Relaxed structures: Fm-3m MgS(100) on Pnma Ca2Ge(100)

10 cells of MgS(100) on 3 of Ca2Ge(100), with [001] along [011]; the film is strained by +1.7% and −4.6% in the plane and +1.0% along its normal. The learned potential PET-MAD placed the film on the substrate, for up to three pairs of terminations. DFT then relaxed up to 6 Å on each side of the interface, with the rest of the substrate held and the rest of the film rigid, and the same atoms of each slab alone.

The interface (72 Ca, 36 Ge, 70 Mg and 70 S atoms), relaxed in r2SCAN+rVV10:
248
Lattice="4.8228 8.9986 0 -9.6456 8.9986 0 0 0 53.76" pbc="T T F"
Ca -3.619 7.314 6.695
Ca 1.204 7.314 6.695
Ca -3.619 16.313 6.695
Ca -3.622 3.648 7.169
Ca 1.201 3.648 7.169
Ca -3.622 12.647 7.169
Ge -1.208 5.561 7.79
Ge -6.031 14.56 7.79
Ge -1.208 14.56 7.79
Ge -8.44 9.963 8.263
Ge -3.617 9.963 8.263
Ge 1.206 9.963 8.263
Ca -6.028 8.479 8.889
Ca -1.205 8.479 8.889
Ca 3.618 8.479 8.889
Ca -1.202 2.901 9.775
Ca -6.025 11.899 9.775
Ca -1.203 11.899 9.775
Ca -3.615 6.122 10.142
Ca 1.208 6.122 10.142
Ca -3.615 15.121 10.142
Ca -8.441 9.688 11.229
Ca -3.618 9.688 11.229
Ca 1.205 9.688 11.229
Ge -3.617 3.572 11.936
Ge 1.206 3.572 11.936
Ge -6.029 8.071 11.883
Ge -1.206 8.071 11.883
Ge 3.617 8.071 11.883
Ge -3.617 12.57 11.936
Ca -1.206 5.186 12.638
Ca -6.029 14.184 12.638
Ca -1.206 14.184 12.638
Ca -1.206 1.605 13.672
Ca -6.029 10.603 13.672
Ca -1.206 10.603 13.672
Ca -3.617 7.394 13.954
Ca 1.206 7.394 13.954
Ca -3.617 16.393 13.954
Ca -3.617 3.813 14.988
Ca 1.206 3.813 14.988
Ca -3.617 12.811 14.988
Ge -1.206 5.427 15.69
Ge -8.44 9.926 15.744
Ge -3.617 9.926 15.744
Ge 1.206 9.926 15.744
Ge -6.029 14.425 15.69
Ge -1.206 14.425 15.69
Ca -6.029 8.312 16.446
Ca -1.206 8.312 16.446
Ca 3.617 8.312 16.446
Ca -1.206 2.895 17.48
Ca -6.029 11.893 17.48
Ca -1.206 11.893 17.48
Ca -3.617 6.104 17.761
Ca 1.206 6.104 17.761
Ca -3.617 15.103 17.761
Ca -8.44 9.685 18.796
Ca -3.617 9.685 18.796
Ca 1.206 9.685 18.796
Ge -6.029 8.071 19.498
Ge -1.206 8.071 19.498
Ge 3.617 8.071 19.498
Ge -3.617 3.572 19.551
Ge 1.206 3.572 19.551
Ge -3.617 12.57 19.551
Ca -1.206 5.186 20.254
Ca -6.029 14.184 20.254
Ca -1.206 14.184 20.254
Ca -1.206 1.605 21.288
Ca -6.029 10.603 21.288
Ca -1.206 10.603 21.288
Ca -3.617 7.394 21.569
Ca 1.206 7.394 21.569
Ca -3.617 16.393 21.569
Ca -3.617 3.813 22.604
Ca 1.206 3.813 22.604
Ca -3.617 12.811 22.604
Ge -1.206 5.427 23.306
Ge -8.446 9.941 23.292
Ge -3.608 9.935 23.308
Ge -6.029 14.425 23.306
Ge -1.206 14.425 23.306
Ge 1.205 9.977 23.384
Ca -6.039 8.307 23.98
Ca 3.603 8.306 24.038
Ca -1.185 8.303 24.058
Ca -1.177 2.964 25.086
Ca -6.042 11.913 25.106
Ca -1.231 11.865 25.107
Ca -3.681 6.104 25.48
Ca 1.258 6.084 25.528
Ca -3.622 15.052 25.497
Ca -8.47 9.512 26.302
Ca -3.655 9.564 26.334
Ca 1.262 9.571 26.45
Ge -6.032 8.008 26.942
Ge 3.615 8 27.027
Ge -1.2 8.21 27.006
Ge 1.199 3.467 27.296
Ge -3.596 12.438 27.361
Ge -3.576 3.585 27.524
Ca -5.973 14.215 28.125
Ca -1.271 5.643 28.177
Ca -1.261 14.37 28.161
Ca -1.076 1.92 28.474
Ca -6.145 10.482 28.559
Ca -1.298 10.721 28.59
Mg -3.491 3.953 30.251
S -5.622 5.531 31.022
S -2.165 6.245 31.015
S -3.136 10.022 31.114
S -1.216 2.696 31.173
Mg -4.322 7.731 31.16
Mg -0.974 8.481 31.222
S -6.497 9.206 31.18
S 0.161 10.817 31.155
S 1.209 7.206 31.266
S -7.401 12.692 31.285
S -4.162 13.685 31.312
S -5.066 17.209 31.308
Mg 0.041 4.945 31.408
Mg 2.353 9.434 31.418
Mg -2.018 12.332 31.425
Mg -2.922 15.923 31.353
Mg -8.672 10.46 31.455
Mg -5.225 11.43 31.571
Mg -6.286 15.006 31.586
Mg -2.209 6.315 33.799
S -4.34 7.726 33.782
S -0.994 8.601 33.838
Mg -3.11 9.95 33.849
Mg 0.227 10.904 33.824
Mg -1.282 2.796 33.884
S -3.406 4.125 33.919
S -0.02 5.005 33.907
Mg -5.505 5.474 33.858
Mg 1.161 7.28 33.891
Mg -6.5 9.098 33.889
S 2.38 9.535 33.92
S -8.688 10.457 33.944
S -1.949 12.247 33.898
Mg -7.472 12.686 33.914
Mg -4.101 13.64 33.923
S -2.857 15.858 33.9
Mg -5.059 17.207 33.9
S -5.276 11.329 33.988
S -6.286 14.953 34.016
S -1.215 2.786 36.522
Mg -3.385 4.136 36.522
Mg -0.009 5.035 36.522
S -5.555 5.485 36.522
S -2.179 6.385 36.522
S 1.197 7.285 36.522
Mg -4.349 7.735 36.522
Mg -0.973 8.635 36.522
S -6.52 9.085 36.522
Mg 2.402 9.535 36.522
S -3.144 9.985 36.522
Mg -8.69 10.434 36.522
S 0.232 10.884 36.522
Mg -5.314 11.334 36.522
Mg -1.938 12.234 36.522
S -7.484 12.684 36.522
S -4.108 13.584 36.522
Mg -6.279 14.934 36.522
Mg -2.903 15.834 36.522
S -5.073 17.183 36.522
Mg -1.215 2.786 39.138
S -3.385 4.136 39.138
S -0.009 5.035 39.138
Mg -5.555 5.485 39.138
Mg -2.179 6.385 39.138
Mg 1.197 7.285 39.138
S -4.349 7.735 39.138
S -0.973 8.635 39.138
Mg -6.52 9.085 39.138
S 2.402 9.535 39.138
Mg -3.144 9.985 39.138
S -8.69 10.434 39.138
Mg 0.232 10.884 39.138
S -5.314 11.334 39.138
S -1.938 12.234 39.138
Mg -7.484 12.684 39.138
Mg -4.108 13.584 39.138
S -6.279 14.934 39.138
S -2.903 15.834 39.138
Mg -5.073 17.183 39.138
S -1.215 2.786 41.754
Mg -3.385 4.136 41.754
Mg -0.009 5.035 41.754
S -5.555 5.485 41.754
S -2.179 6.385 41.754
S 1.197 7.285 41.754
Mg -4.349 7.735 41.754
Mg -0.973 8.635 41.754
S -6.52 9.085 41.754
Mg 2.402 9.535 41.754
S -3.144 9.985 41.754
Mg -8.69 10.434 41.754
S 0.232 10.884 41.754
Mg -5.314 11.334 41.754
Mg -1.938 12.234 41.754
S -7.484 12.684 41.754
S -4.108 13.584 41.754
Mg -6.279 14.934 41.754
Mg -2.903 15.834 41.754
S -5.073 17.183 41.754
S -3.385 4.132 44.337
S -0.01 5.032 44.337
S -4.35 7.732 44.337
S -0.974 8.632 44.337
S 2.402 9.531 44.337
S -8.691 10.431 44.337
S -5.315 11.331 44.337
S -1.939 12.231 44.337
S -6.279 14.931 44.337
S -2.903 15.83 44.337
Mg -1.216 2.784 44.422
Mg -5.556 5.483 44.422
Mg -2.18 6.383 44.422
Mg 1.196 7.283 44.422
Mg -6.521 9.083 44.422
Mg -3.145 9.982 44.422
Mg 0.231 10.882 44.422
Mg -7.485 12.682 44.422
Mg -4.109 13.582 44.422
Mg -5.074 17.181 44.422
Mg -3.387 4.133 46.858
Mg -0.011 5.033 46.858
Mg -4.352 7.733 46.858
Mg -0.976 8.633 46.858
Mg 2.4 9.533 46.858
Mg -8.692 10.432 46.858
Mg -5.317 11.332 46.858
Mg -1.94 12.232 46.858
Mg -6.281 14.932 46.858
Mg -2.905 15.832 46.858
S -1.215 2.781 47.05
S -5.556 5.481 47.05
S -2.18 6.381 47.05
S 1.196 7.281 47.05
S -6.52 9.08 47.05
S -3.144 9.98 47.05
S 0.232 10.88 47.05
S -7.485 12.68 47.05
S -4.109 13.58 47.05
S -5.073 17.179 47.05

The strained slab of Fm-3m MgS(100) alone (70 Mg and 70 S atoms), relaxed in r2SCAN+rVV10:
140
Lattice="4.8228 8.9986 0 -9.6456 8.9986 0 0 0 30.24" pbc="T T F"
S -1.219 2.787 7.199
S -5.559 5.487 7.199
S -2.183 6.387 7.199
S 1.193 7.287 7.199
S -6.524 9.086 7.199
S -3.148 9.986 7.199
S 0.228 10.886 7.199
S -7.488 12.686 7.199
S -4.112 13.586 7.199
S -5.077 17.185 7.199
Mg -3.389 4.137 7.391
Mg -0.013 5.037 7.391
Mg -4.354 7.737 7.391
Mg -0.978 8.636 7.391
Mg 2.398 9.536 7.391
Mg -8.694 10.436 7.391
Mg -5.318 11.336 7.391
Mg -1.942 12.236 7.391
Mg -6.283 14.935 7.391
Mg -2.907 15.835 7.391
Mg -1.218 2.788 9.842
Mg -5.559 5.487 9.842
Mg -2.183 6.387 9.842
Mg 1.193 7.287 9.842
Mg -6.523 9.087 9.842
Mg -3.148 9.987 9.842
Mg 0.228 10.886 9.842
Mg -7.488 12.686 9.842
Mg -4.112 13.586 9.842
Mg -5.077 17.186 9.842
S -3.389 4.138 9.908
S -0.013 5.037 9.908
S -4.353 7.737 9.908
S -0.977 8.637 9.908
S 2.399 9.537 9.908
S -8.694 10.437 9.908
S -5.318 11.336 9.908
S -1.942 12.236 9.908
S -6.282 14.936 9.908
S -2.906 15.836 9.908
S -1.218 2.789 12.504
Mg -3.388 4.139 12.504
Mg -0.012 5.039 12.504
S -5.559 5.489 12.504
S -2.183 6.388 12.504
S 1.193 7.288 12.504
Mg -4.353 7.738 12.504
Mg -0.977 8.638 12.504
S -6.523 9.088 12.504
Mg 2.399 9.538 12.504
S -3.147 9.988 12.504
Mg -8.693 10.438 12.504
S 0.229 10.888 12.504
Mg -5.317 11.338 12.504
Mg -1.941 12.238 12.504
S -7.488 12.688 12.504
S -4.112 13.587 12.504
Mg -6.282 14.937 12.504
Mg -2.906 15.837 12.504
S -5.076 17.187 12.504
Mg -1.218 2.789 15.12
S -3.388 4.139 15.12
S -0.012 5.039 15.12
Mg -5.559 5.489 15.12
Mg -2.183 6.388 15.12
Mg 1.193 7.288 15.12
S -4.353 7.738 15.12
S -0.977 8.638 15.12
Mg -6.523 9.088 15.12
S 2.399 9.538 15.12
Mg -3.147 9.988 15.12
S -8.693 10.438 15.12
Mg 0.229 10.888 15.12
S -5.317 11.338 15.12
S -1.941 12.238 15.12
Mg -7.488 12.688 15.12
Mg -4.112 13.587 15.12
S -6.282 14.937 15.12
S -2.906 15.837 15.12
Mg -5.076 17.187 15.12
S -1.218 2.789 17.736
Mg -3.388 4.139 17.736
Mg -0.012 5.039 17.736
S -5.559 5.489 17.736
S -2.183 6.388 17.736
S 1.193 7.288 17.736
Mg -4.353 7.738 17.736
Mg -0.977 8.638 17.736
S -6.523 9.088 17.736
Mg 2.399 9.538 17.736
S -3.147 9.988 17.736
Mg -8.693 10.438 17.736
S 0.229 10.888 17.736
Mg -5.317 11.338 17.736
Mg -1.941 12.238 17.736
S -7.488 12.688 17.736
S -4.112 13.587 17.736
Mg -6.282 14.937 17.736
Mg -2.906 15.837 17.736
S -5.076 17.187 17.736
S -3.389 4.136 20.319
S -0.013 5.035 20.319
S -4.353 7.735 20.319
S -0.977 8.635 20.319
S 2.399 9.535 20.319
S -8.694 10.435 20.319
S -5.318 11.334 20.319
S -1.942 12.234 20.319
S -6.282 14.934 20.319
S -2.906 15.834 20.319
Mg -1.219 2.787 20.403
Mg -5.559 5.486 20.403
Mg -2.183 6.386 20.403
Mg 1.192 7.286 20.403
Mg -6.524 9.086 20.403
Mg -3.148 9.986 20.403
Mg 0.228 10.886 20.403
Mg -7.489 12.685 20.403
Mg -4.113 13.585 20.403
Mg -5.077 17.185 20.403
Mg -3.391 4.137 22.84
Mg -0.015 5.037 22.84
Mg -4.355 7.736 22.84
Mg -0.979 8.636 22.84
Mg 2.397 9.536 22.84
Mg -8.696 10.436 22.84
Mg -5.32 11.336 22.84
Mg -1.944 12.236 22.84
Mg -6.284 14.935 22.84
Mg -2.908 15.835 22.84
S -1.219 2.784 23.031
S -5.559 5.484 23.031
S -2.183 6.384 23.031
S 1.193 7.284 23.031
S -6.524 9.084 23.031
S -3.148 9.983 23.031
S 0.228 10.883 23.031
S -7.488 12.683 23.031
S -4.112 13.583 23.031
S -5.077 17.182 23.031
